Relaxed structures from a DFT study of Ru(CH2CHCHCH2) adsorbed on Ru(10-11)

They can include metastable forms and reference structures, such as a clean host or a free molecule. Learned potentials proposed many of the starting structures, and made any amorphous part.

A slab (C4H6Ru57), relaxed in rev-vdW-DF2 with the first 28 atoms held:
67
Lattice="9.7555 0 0 -4.8777 9.4871 0 0 0 25" pbc="T T F"
Ru 3.493 0 6
Ru 8.371 1.355 6
Ru 3.493 2.711 6
Ru -1.385 4.066 6
Ru 3.493 5.421 6
Ru -1.385 6.777 6
Ru 3.493 8.132 6
Ru 0.866 0 6.343
Ru 5.743 1.355 6.343
Ru 0.866 2.711 6.343
Ru 5.744 4.066 6.343
Ru 0.866 5.421 6.343
Ru 5.744 6.777 6.343
Ru 0.866 8.132 6.343
Ru 7.241 0 8.058
Ru 2.363 1.355 8.058
Ru 7.241 2.711 8.058
Ru 2.363 4.066 8.058
Ru -2.515 5.421 8.058
Ru 2.363 6.777 8.058
Ru -2.515 8.132 8.058
Ru 4.614 0 8.401
Ru -0.264 1.355 8.401
Ru 4.614 2.711 8.401
Ru -0.264 4.066 8.401
Ru 4.614 5.421 8.401
Ru -0.264 6.777 8.401
Ru 4.614 8.132 8.401
Ru 6.107 1.361 10.143
Ru 6.116 4.084 10.118
Ru 1.207 5.421 10.148
Ru 1.237 8.13 10.126
Ru 1.222 0.002 10.153
Ru 1.227 2.707 10.177
Ru 6.089 6.794 10.152
Ru 8.354 0.009 10.502
Ru 3.47 1.356 10.488
Ru 8.358 2.71 10.492
Ru 3.469 4.071 10.474
Ru -1.407 5.431 10.489
Ru 3.479 6.787 10.488
Ru -1.407 8.143 10.477
Ru 0.138 4.062 12.143
Ru 5.007 5.421 12.131
Ru 0.133 6.782 12.134
Ru 0.147 1.377 12.173
Ru 5.019 2.802 12.166
Ru 5.003 8.118 12.176
Ru 0.105 9.422 12.163
Ru 7.178 1.362 12.445
Ru 7.225 4.091 12.429
Ru 2.331 5.425 12.418
Ru -2.52 6.739 12.413
Ru 2.326 8.127 12.42
Ru 2.424 2.813 12.508
Ru -2.473 9.416 12.578
Ru 4.083 1.395 13.921
C 0.607 0.016 14.013
H -0.038 0.939 14.186
H 4.838 8.587 14.192
C 1.858 0.003 14.75
H -2.683 8.528 15.154
C 2.444 1.205 15.315
H 1.816 2.104 15.341
C 3.703 1.197 16
H 4.126 0.242 16.335
H 3.984 2.062 16.606

A slab (C4H6Ru57), relaxed in rev-vdW-DF2 with the first 28 atoms held:
67
Lattice="9.7555 0 0 -4.8777 9.4871 0 0 0 25" pbc="T T F"
Ru 3.493 0 6
Ru 8.371 1.355 6
Ru 3.493 2.711 6
Ru -1.385 4.066 6
Ru 3.493 5.421 6
Ru -1.385 6.777 6
Ru 3.493 8.132 6
Ru 0.866 0 6.343
Ru 5.743 1.355 6.343
Ru 0.866 2.711 6.343
Ru 5.744 4.066 6.343
Ru 0.866 5.421 6.343
Ru 5.744 6.777 6.343
Ru 0.866 8.132 6.343
Ru 7.241 0 8.058
Ru 2.363 1.355 8.058
Ru 7.241 2.711 8.058
Ru 2.363 4.066 8.058
Ru -2.515 5.421 8.058
Ru 2.363 6.777 8.058
Ru -2.515 8.132 8.058
Ru 4.614 0 8.401
Ru -0.264 1.355 8.401
Ru 4.614 2.711 8.401
Ru -0.264 4.066 8.401
Ru 4.614 5.421 8.401
Ru -0.264 6.777 8.401
Ru 4.614 8.132 8.401
Ru 1.234 0.003 10.121
Ru 1.235 2.714 10.146
Ru 6.11 4.061 10.146
Ru 1.235 5.431 10.128
Ru 6.11 1.365 10.159
Ru 6.086 6.777 10.151
Ru 1.215 8.147 10.151
Ru 8.357 0.003 10.486
Ru 3.461 1.369 10.5
Ru -1.385 2.707 10.496
Ru 3.466 4.083 10.476
Ru -1.399 5.428 10.469
Ru 3.457 6.783 10.5
Ru -1.408 8.141 10.485
Ru 5.011 0.007 12.144
Ru 5.032 2.706 12.126
Ru 5.016 5.427 12.132
Ru 0.126 6.777 12.127
Ru 5.011 8.136 12.132
Ru 0.123 1.298 12.202
Ru 0.076 4.117 12.178
Ru -2.543 6.777 12.42
Ru 2.329 8.136 12.427
Ru -2.534 9.464 12.412
Ru 7.248 1.309 12.511
Ru 7.22 4.132 12.485
Ru 2.331 5.451 12.461
Ru 2.387 2.715 12.552
Ru -0.941 2.763 13.914
C 2.685 3.998 14.396
H 3.729 4.244 14.607
H 1.97 4.813 14.646
C 2.28 2.655 14.737
H 3.093 1.957 14.972
C 0.991 2.238 15.254
H 0.913 1.159 15.426
C -0.032 3.053 15.803
H 0.144 4.126 15.946
H -0.717 2.591 16.526

A slab (C4H6Ru57), relaxed in rev-vdW-DF2 with the first 28 atoms held:
67
Lattice="9.7555 0 0 -4.8777 9.4871 0 0 0 25" pbc="T T F"
Ru 3.493 0 6
Ru 8.371 1.355 6
Ru 3.493 2.711 6
Ru -1.385 4.066 6
Ru 3.493 5.421 6
Ru -1.385 6.777 6
Ru 3.493 8.132 6
Ru 0.866 0 6.343
Ru 5.743 1.355 6.343
Ru 0.866 2.711 6.343
Ru 5.744 4.066 6.343
Ru 0.866 5.421 6.343
Ru 5.744 6.777 6.343
Ru 0.866 8.132 6.343
Ru 7.241 0 8.058
Ru 2.363 1.355 8.058
Ru 7.241 2.711 8.058
Ru 2.363 4.066 8.058
Ru -2.515 5.421 8.058
Ru 2.363 6.777 8.058
Ru -2.515 8.132 8.058
Ru 4.614 0 8.401
Ru -0.264 1.355 8.401
Ru 4.614 2.711 8.401
Ru -0.264 4.066 8.401
Ru 4.614 5.421 8.401
Ru -0.264 6.777 8.401
Ru 4.614 8.132 8.401
Ru 6.107 1.356 10.126
Ru 6.117 4.074 10.115
Ru 1.207 5.416 10.147
Ru 1.241 8.138 10.118
Ru 1.227 0.019 10.179
Ru 1.22 2.709 10.166
Ru 6.093 6.796 10.151
Ru 3.484 1.362 10.496
Ru 8.332 2.702 10.508
Ru 3.469 4.074 10.468
Ru -1.413 5.426 10.487
Ru 3.468 6.777 10.481
Ru -1.404 8.139 10.474
Ru 3.472 9.484 10.488
Ru 0.128 4.076 12.142
Ru 5.004 5.431 12.126
Ru 0.131 6.782 12.124
Ru 5.017 8.128 12.135
Ru 0.118 1.36 12.184
Ru 4.982 2.816 12.171
Ru 0.123 9.405 12.183
Ru 7.211 4.117 12.421
Ru 2.331 5.415 12.415
Ru -2.54 6.793 12.422
Ru 2.347 8.095 12.413
Ru 2.367 2.768 12.499
Ru -2.486 9.446 12.511
Ru 7.21 1.37 12.61
Ru 4.042 1.403 13.881
C 8.562 1.139 14.334
H -0.26 1.735 14.422
H 8.691 0.101 14.655
C 7.35 1.82 14.736
H 7.371 2.893 14.963
C 6.211 1.061 15.167
H 1.456 9.461 15.175
C 5.017 1.586 15.754
H 5.006 2.644 16.046
H 4.466 0.914 16.425

A slab (C4H6Ru57), relaxed in rev-vdW-DF2 with the first 28 atoms held:
67
Lattice="9.7555 0 0 -4.8777 9.4871 0 0 0 25" pbc="T T F"
Ru 3.493 0 6
Ru 8.371 1.355 6
Ru 3.493 2.711 6
Ru -1.385 4.066 6
Ru 3.493 5.421 6
Ru -1.385 6.777 6
Ru 3.493 8.132 6
Ru 0.866 0 6.343
Ru 5.743 1.355 6.343
Ru 0.866 2.711 6.343
Ru 5.744 4.066 6.343
Ru 0.866 5.421 6.343
Ru 5.744 6.777 6.343
Ru 0.866 8.132 6.343
Ru 7.241 0 8.058
Ru 2.363 1.355 8.058
Ru 7.241 2.711 8.058
Ru 2.363 4.066 8.058
Ru -2.515 5.421 8.058
Ru 2.363 6.777 8.058
Ru -2.515 8.132 8.058
Ru 4.614 0 8.401
Ru -0.264 1.355 8.401
Ru 4.614 2.711 8.401
Ru -0.264 4.066 8.401
Ru 4.614 5.421 8.401
Ru -0.264 6.777 8.401
Ru 4.614 8.132 8.401
Ru 1.23 0.003 10.148
Ru 6.109 1.367 10.146
Ru 6.097 4.074 10.148
Ru 1.232 5.43 10.135
Ru 6.105 6.792 10.145
Ru 1.219 2.711 10.151
Ru 1.23 8.129 10.165
Ru 8.356 0.007 10.49
Ru 3.495 1.345 10.489
Ru 8.35 2.719 10.474
Ru 3.466 4.071 10.481
Ru -1.395 5.422 10.47
Ru 3.484 6.772 10.475
Ru -1.396 8.143 10.498
Ru 0.122 1.373 12.138
Ru 4.99 2.729 12.137
Ru 0.133 4.078 12.138
Ru 4.996 5.418 12.143
Ru 5.052 8.13 12.14
Ru 5.007 0.008 12.216
Ru 0.102 6.783 12.197
Ru 2.331 2.734 12.423
Ru 7.208 4.055 12.42
Ru 2.324 5.435 12.419
Ru 2.352 0.109 12.478
Ru 7.24 1.376 12.452
Ru -2.538 6.655 12.496
Ru 2.399 8.131 12.459
Ru -1.341 8.095 13.976
C 1.842 9.472 14.179
H 7.24 0.962 14.453
H 2.566 8.655 14.49
C 0.558 9.349 14.875
H 4.894 0.794 15.074
H 0.842 7.318 15.548
C 0.166 8.179 15.567
C -1.157 8.04 16.096
H -1.693 8.928 16.451
H -1.425 7.109 16.599
